Relaxed structures from a DFT study of GaMe3 adsorbed on Ge(100)-(2×1), with one OH and one H on each dimer, and every OH on the same side of the row

They can include metastable forms and reference structures, such as a clean host or a free molecule. Learned potentials proposed many of the starting structures, and made any amorphous part.

A slab (C3GaGe56H33O4), relaxed in r2SCAN+rVV10 with the first 32 atoms held:
97
Lattice="11.3135 0 0 0 11.3135 0 0 0 32" pbc="T T F"
H 3.679 0.85 5.012
H 9.329 0.845 5
H 4.81 1.982 5.005
H 10.466 1.981 5.005
H 0.845 3.673 5
H 6.507 3.678 5.011
H 1.98 4.81 5.005
H 7.639 4.811 5.005
H 3.673 6.502 5
H 9.335 6.507 5.012
H 4.809 7.638 5.005
H 10.467 7.639 5.005
H 0.85 9.335 5.012
H 6.502 9.33 5
H 1.982 10.467 5.005
H 7.637 10.466 5.005
Ge 2.828 0 5.94
Ge 8.485 0 5.94
Ge 0 2.828 5.94
Ge 5.657 2.828 5.94
Ge 2.828 5.657 5.94
Ge 8.485 5.657 5.94
Ge 0 8.485 5.94
Ge 5.657 8.485 5.94
Ge 1.414 1.414 7.354
Ge 7.071 1.414 7.354
Ge 4.243 4.243 7.354
Ge 9.899 4.243 7.354
Ge 1.414 7.071 7.354
Ge 7.071 7.071 7.354
Ge 4.243 9.899 7.354
Ge 9.899 9.899 7.354
Ge 11.289 0.018 8.763
Ge 8.499 2.796 8.757
Ge 2.811 2.851 8.761
Ge 0.03 5.644 8.759
Ge 5.633 5.676 8.761
Ge 2.837 8.46 8.76
Ge 8.467 8.509 8.761
Ge 5.685 11.304 8.761
Ge 4.261 1.433 10.096
Ge 7.056 4.221 10.085
Ge 9.922 7.092 10.091
Ge 1.4 9.889 10.098
Ge 1.421 4.248 10.25
Ge 4.228 7.064 10.245
Ge 9.885 1.4 10.254
Ge 7.083 9.914 10.25
Ge 8.53 5.611 11.393
Ge 2.864 11.286 11.417
Ge 5.647 2.847 11.514
Ge 11.292 8.513 11.518
Ge 11.309 2.822 11.675
Ge 2.824 5.658 11.731
Ge 5.648 8.497 11.664
Ge 8.48 0.002 11.753
Ge 1.508 1.33 12.905
Ge 7.156 6.971 12.853
Ge 9.836 4.297 12.998
Ge 1.336 7.149 13.029
Ge 4.184 9.968 13.003
Ge 6.983 1.488 13.055
Ge 4.293 4.191 13.097
Ge 9.96 9.857 13.13
Ge 6.267 5.17 14.218
Ge 8.981 7.861 14.189
Ge 5.115 0.511 14.293
Ge 3.314 2.261 14.259
Ge 7.988 3.344 14.286
Ge 10.803 6.141 14.276
Ge 2.343 8.99 14.278
Ge 0.63 10.823 14.258
H 8.018 10.914 15.363
H 5.435 0.121 15.741
H 8.359 3.04 15.743
H 11.122 5.781 15.732
H 2.726 8.647 15.724
O 6.141 6.021 15.824
O 0.536 0.287 15.881
O 2.745 2.661 15.908
O 8.264 8.105 15.86
H 7.535 7.482 16.041
H 9.343 0.483 16.129
H 2.062 2.025 16.17
C 8.473 11.168 16.328
H 11.253 8.803 16.392
H 5.801 5.466 16.535
H 0.184 10.992 16.545
H 7.742 0.454 16.876
Ga 8.886 9.486 17.307
C 10.785 8.882 17.381
H 10.832 7.884 17.825
H 0.113 9.521 18
H 6.633 9.004 18.451
C 7.68 8.914 18.752
H 7.865 7.878 19.044
H 7.814 9.533 19.643

A slab (C3GaGe56H33O4), relaxed in r2SCAN+rVV10 with the first 32 atoms held:
97
Lattice="11.3135 0 0 0 11.3135 0 0 0 32" pbc="T T F"
H 3.679 0.85 5.012
H 9.329 0.845 5
H 4.81 1.982 5.005
H 10.466 1.981 5.005
H 0.845 3.673 5
H 6.507 3.678 5.011
H 1.98 4.81 5.005
H 7.639 4.811 5.005
H 3.673 6.502 5
H 9.335 6.507 5.012
H 4.809 7.638 5.005
H 10.467 7.639 5.005
H 0.85 9.335 5.012
H 6.502 9.33 5
H 1.982 10.467 5.005
H 7.637 10.466 5.005
Ge 2.828 0 5.94
Ge 8.485 0 5.94
Ge 0 2.828 5.94
Ge 5.657 2.828 5.94
Ge 2.828 5.657 5.94
Ge 8.485 5.657 5.94
Ge 0 8.485 5.94
Ge 5.657 8.485 5.94
Ge 1.414 1.414 7.354
Ge 7.071 1.414 7.354
Ge 4.243 4.243 7.354
Ge 9.899 4.243 7.354
Ge 1.414 7.071 7.354
Ge 7.071 7.071 7.354
Ge 4.243 9.899 7.354
Ge 9.899 9.899 7.354
Ge 11.29 0.019 8.763
Ge 8.5 2.794 8.757
Ge 2.809 2.852 8.761
Ge 0.029 5.647 8.759
Ge 5.633 5.677 8.761
Ge 2.833 8.461 8.762
Ge 8.466 8.509 8.761
Ge 5.686 11.302 8.758
Ge 4.259 1.429 10.089
Ge 7.058 4.221 10.081
Ge 9.922 7.094 10.092
Ge 1.395 9.889 10.104
Ge 1.419 4.251 10.249
Ge 4.226 7.064 10.246
Ge 7.082 9.913 10.25
Ge 9.888 1.401 10.255
Ge 8.537 5.606 11.39
Ge 2.87 11.282 11.416
Ge 5.639 2.851 11.501
Ge 11.279 8.52 11.53
Ge 8.482 0 11.75
Ge 11.312 2.826 11.679
Ge 2.818 5.662 11.732
Ge 5.648 8.494 11.664
Ge 7.165 6.969 12.842
Ge 1.516 1.329 12.898
Ge 6.982 1.496 13.031
Ge 9.841 4.304 13.007
Ge 1.327 7.155 13.032
Ge 4.187 9.964 13.011
Ge 4.285 4.185 13.09
Ge 9.946 9.86 13.157
Ge 6.256 5.168 14.199
Ge 8.958 7.859 14.229
Ge 5.133 0.51 14.289
Ge 3.318 2.254 14.263
Ge 7.984 3.344 14.278
Ge 10.804 6.149 14.293
Ge 2.336 8.995 14.283
Ge 0.631 10.838 14.264
H 5.498 0.126 15.73
H 8.344 3.013 15.734
H 11.172 5.769 15.729
H 2.716 8.646 15.73
O 6.083 6.038 15.79
O 0.555 0.344 15.865
O 2.74 2.648 15.907
H 7.354 7.433 15.883
O 8.12 8.045 15.857
H 2.043 2.019 16.152
H 5.881 5.468 16.54
H 11.135 8.771 16.557
H 0.25 11.044 16.552
H 9.977 10.092 16.909
H 8.9 5.475 17.108
C 10.463 9.198 17.311
Ga 8.98 7.96 17.791
H 10.366 5.761 18.04
C 9.306 6.014 17.97
H 11.063 9.48 18.18
H 7.266 9.77 18.461
H 6.546 8.162 18.602
C 7.459 8.741 18.769
H 8.81 5.62 18.86
H 7.644 8.744 19.846

A slab (C3GaGe56H33O4), relaxed in r2SCAN+rVV10 with the first 32 atoms held:
97
Lattice="11.3135 0 0 0 11.3135 0 0 0 32" pbc="T T F"
H 3.679 0.85 5.012
H 9.329 0.845 5
H 4.81 1.982 5.005
H 10.466 1.981 5.005
H 0.845 3.673 5
H 6.507 3.678 5.011
H 1.98 4.81 5.005
H 7.639 4.811 5.005
H 3.673 6.502 5
H 9.335 6.507 5.012
H 4.809 7.638 5.005
H 10.467 7.639 5.005
H 0.85 9.335 5.012
H 6.502 9.33 5
H 1.982 10.467 5.005
H 7.637 10.466 5.005
Ge 2.828 0 5.94
Ge 8.485 0 5.94
Ge 0 2.828 5.94
Ge 5.657 2.828 5.94
Ge 2.828 5.657 5.94
Ge 8.485 5.657 5.94
Ge 0 8.485 5.94
Ge 5.657 8.485 5.94
Ge 1.414 1.414 7.354
Ge 7.071 1.414 7.354
Ge 4.243 4.243 7.354
Ge 9.899 4.243 7.354
Ge 1.414 7.071 7.354
Ge 7.071 7.071 7.354
Ge 4.243 9.899 7.354
Ge 9.899 9.899 7.354
Ge 11.29 0.018 8.759
Ge 8.498 2.801 8.761
Ge 2.812 2.851 8.76
Ge 0.028 5.643 8.76
Ge 5.634 5.675 8.76
Ge 2.841 8.459 8.761
Ge 8.465 8.511 8.759
Ge 5.682 11.301 8.761
Ge 4.256 1.428 10.096
Ge 7.058 4.231 10.094
Ge 9.913 7.089 10.087
Ge 1.399 9.888 10.093
Ge 9.893 1.406 10.249
Ge 1.426 4.251 10.249
Ge 4.231 7.058 10.249
Ge 7.076 9.906 10.25
Ge 8.513 5.639 11.411
Ge 2.851 11.289 11.421
Ge 5.641 2.847 11.507
Ge 11.298 8.5 11.503
Ge 0.006 2.828 11.674
Ge 2.828 5.656 11.738
Ge 5.653 8.48 11.676
Ge 8.487 11.309 11.73
Ge 1.493 1.318 12.926
Ge 7.16 6.987 12.917
Ge 7.011 1.498 13.028
Ge 9.851 4.32 12.976
Ge 1.337 7.152 13.033
Ge 4.168 9.948 12.992
Ge 4.301 4.183 13.102
Ge 9.947 9.831 13.092
Ge 5.126 0.508 14.231
Ge 6.265 5.155 14.244
Ge 3.308 2.257 14.265
Ge 8.015 3.361 14.253
Ge 10.795 6.161 14.278
Ge 8.978 7.899 14.266
Ge 2.32 9.007 14.288
Ge 0.568 10.806 14.258
H 8.515 0.466 15.604
H 5.469 0.052 15.683
H 8.428 3.05 15.695
H 11.146 5.762 15.719
H 2.709 8.658 15.732
O 0.348 0.145 15.921
O 2.756 2.613 15.932
O 6.086 5.867 15.893
O 8.388 8.253 15.923
H 10.747 0.063 16.226
H 2.032 2.016 16.17
H 7.695 7.617 16.156
H 5.803 2.905 16.253
H 5.857 5.191 16.544
C 8.428 0.294 16.682
H 8.678 10.567 16.894
H 9.129 0.968 17.186
Ga 6.601 0.71 17.327
C 5.97 2.588 17.288
H 6.73 3.246 17.72
H 5.029 2.709 17.824
H 5.809 9.667 17.973
C 5.625 10.67 18.361
H 4.551 10.859 18.369
H 5.977 10.693 19.397

A slab (C3GaGe56H33O4), relaxed in r2SCAN+rVV10 with the first 32 atoms held:
97
Lattice="11.3135 0 0 0 11.3135 0 0 0 32" pbc="T T F"
H 3.679 0.85 5.012
H 9.329 0.845 5
H 4.81 1.982 5.005
H 10.466 1.981 5.005
H 0.845 3.673 5
H 6.507 3.678 5.011
H 1.98 4.81 5.005
H 7.639 4.811 5.005
H 3.673 6.502 5
H 9.335 6.507 5.012
H 4.809 7.638 5.005
H 10.467 7.639 5.005
H 0.85 9.335 5.012
H 6.502 9.33 5
H 1.982 10.467 5.005
H 7.637 10.466 5.005
Ge 2.828 0 5.94
Ge 8.485 0 5.94
Ge 0 2.828 5.94
Ge 5.657 2.828 5.94
Ge 2.828 5.657 5.94
Ge 8.485 5.657 5.94
Ge 0 8.485 5.94
Ge 5.657 8.485 5.94
Ge 1.414 1.414 7.354
Ge 7.071 1.414 7.354
Ge 4.243 4.243 7.354
Ge 9.899 4.243 7.354
Ge 1.414 7.071 7.354
Ge 7.071 7.071 7.354
Ge 4.243 9.899 7.354
Ge 9.899 9.899 7.354
Ge 11.293 0.016 8.759
Ge 8.502 2.812 8.757
Ge 2.808 2.852 8.759
Ge 0.02 5.64 8.765
Ge 5.63 5.68 8.759
Ge 2.848 8.463 8.758
Ge 8.469 8.505 8.762
Ge 5.681 11.291 8.761
Ge 4.249 1.421 10.084
Ge 7.064 4.246 10.086
Ge 9.908 7.081 10.104
Ge 1.412 9.892 10.091
Ge 9.895 1.412 10.238
Ge 1.421 4.25 10.255
Ge 4.231 7.066 10.252
Ge 7.074 9.893 10.253
Ge 2.84 11.309 11.436
Ge 5.661 2.828 11.46
Ge 8.475 5.664 11.451
Ge 0.032 8.468 11.488
Ge 8.488 0.004 11.703
Ge 11.31 2.826 11.686
Ge 2.836 5.65 11.733
Ge 5.652 8.475 11.7
Ge 1.49 1.339 12.974
Ge 7 1.486 13.006
Ge 4.346 4.181 13.022
Ge 9.803 4.295 12.977
Ge 7.109 6.971 13.015
Ge 9.989 9.845 13.003
Ge 4.171 9.97 12.987
Ge 1.372 7.129 13.072
Ge 3.38 2.279 14.213
Ge 10.745 6.175 14.208
Ge 8.998 7.978 14.213
Ge 5.147 0.499 14.259
Ge 7.957 3.349 14.265
Ge 6.19 5.115 14.329
Ge 2.348 9.003 14.291
Ge 0.574 10.787 14.254
H 5.498 0.136 15.711
H 8.369 2.972 15.7
H 10.947 5.757 15.698
H 2.782 8.691 15.726
H 2.74 4.765 15.805
O 2.526 5.711 15.838
O 0.241 0.134 15.899
O 2.951 2.824 15.889
O 8.691 8.572 15.892
C 5.758 5.566 16.19
H 4.989 6.336 16.208
H 2.256 2.273 16.271
H 8.16 7.953 16.403
H 11.069 10.817 16.444
H 5.37 4.677 16.687
H 6.661 5.899 16.704
H 0.377 8.28 16.683
Ga 1.194 5.892 17.061
H 0.302 3.502 17.201
C 0.746 7.733 17.553
C 0.656 4.224 17.939
H 1.622 8.261 17.935
H 11.28 7.749 18.316
H 1.517 3.787 18.45
H 11.177 4.383 18.671

A slab (C3GaGe56H33O4), relaxed in r2SCAN+rVV10 with the first 32 atoms held:
97
Lattice="11.3135 0 0 0 11.3135 0 0 0 32" pbc="T T F"
H 3.679 0.85 5.012
H 9.329 0.845 5
H 4.81 1.982 5.005
H 10.466 1.981 5.005
H 0.845 3.673 5
H 6.507 3.678 5.011
H 1.98 4.81 5.005
H 7.639 4.811 5.005
H 3.673 6.502 5
H 9.335 6.507 5.012
H 4.809 7.638 5.005
H 10.467 7.639 5.005
H 0.85 9.335 5.012
H 6.502 9.33 5
H 1.982 10.467 5.005
H 7.637 10.466 5.005
Ge 2.828 0 5.94
Ge 8.485 0 5.94
Ge 0 2.828 5.94
Ge 5.657 2.828 5.94
Ge 2.828 5.657 5.94
Ge 8.485 5.657 5.94
Ge 0 8.485 5.94
Ge 5.657 8.485 5.94
Ge 1.414 1.414 7.354
Ge 7.071 1.414 7.354
Ge 4.243 4.243 7.354
Ge 9.899 4.243 7.354
Ge 1.414 7.071 7.354
Ge 7.071 7.071 7.354
Ge 4.243 9.899 7.354
Ge 9.899 9.899 7.354
Ge 11.294 0.019 8.759
Ge 2.809 2.85 8.759
Ge 8.505 2.81 8.761
Ge 0.021 5.637 8.76
Ge 5.637 5.679 8.763
Ge 2.851 8.462 8.762
Ge 8.46 8.505 8.758
Ge 5.673 11.293 8.758
Ge 4.24 1.411 10.091
Ge 7.066 4.24 10.097
Ge 9.898 7.074 10.087
Ge 1.413 9.895 10.09
Ge 9.9 1.415 10.246
Ge 1.432 4.259 10.248
Ge 7.058 9.892 10.246
Ge 4.245 7.068 10.26
Ge 5.64 2.834 11.461
Ge 8.488 5.656 11.46
Ge 0.01 8.47 11.456
Ge 2.832 11.302 11.457
Ge 0.022 2.833 11.683
Ge 2.841 5.664 11.732
Ge 5.645 8.489 11.727
Ge 8.473 11.305 11.685
Ge 1.511 1.363 12.986
Ge 6.984 1.47 12.981
Ge 4.291 4.15 13.046
Ge 9.859 4.316 12.986
Ge 7.148 7.002 13.029
Ge 1.366 7.161 13.026
Ge 9.966 9.832 12.976
Ge 4.154 9.977 13.04
Ge 8.028 3.291 14.226
Ge 6.248 5.036 14.194
Ge 9.07 7.932 14.249
Ge 0.52 10.817 14.21
Ge 5.125 0.54 14.274
Ge 3.342 2.291 14.317
Ge 10.831 6.161 14.264
Ge 2.27 9.033 14.288
O 3.388 6.135 15.223
H 5.753 8.445 15.433
H 2.684 5.546 15.509
H 5.529 0.179 15.715
H 8.357 2.964 15.695
H 11.175 5.792 15.72
H 2.539 8.749 15.769
O 0.084 0.058 15.87
O 5.935 5.32 16.029
O 8.763 8.322 15.985
H 1.967 3.424 16.139
H 7.897 8.734 16.093
C 2.799 2.718 16.154
H 10.853 10.712 16.316
H 6.776 5.421 16.491
C 5.396 8.312 16.459
H 2.463 1.805 16.647
H 3.64 3.151 16.694
Ga 4.445 6.603 16.671
H 4.771 9.17 16.709
H 6.248 8.316 17.145
H 3.773 4.787 18.366
C 3.848 5.875 18.389
H 2.862 6.272 18.645
H 4.531 6.152 19.194

The free adsorbate (C3GaH9), relaxed in r2SCAN+rVV10:
13
C3GaH9
Ga 0.003 -0.001 0
C 1.781 -0.767 -0.307
H 1.715 -1.84 -0.497
H 2.388 -0.648 0.596
H 2.312 -0.295 -1.133
C -1.236 -0.862 1.252
H -2.176 -1.099 0.749
H -1.484 -0.173 2.064
H -0.837 -1.777 1.688
C -0.542 1.627 -0.945
H 0.253 2.376 -0.928
H -0.724 1.389 -1.998
H -1.452 2.07 -0.541
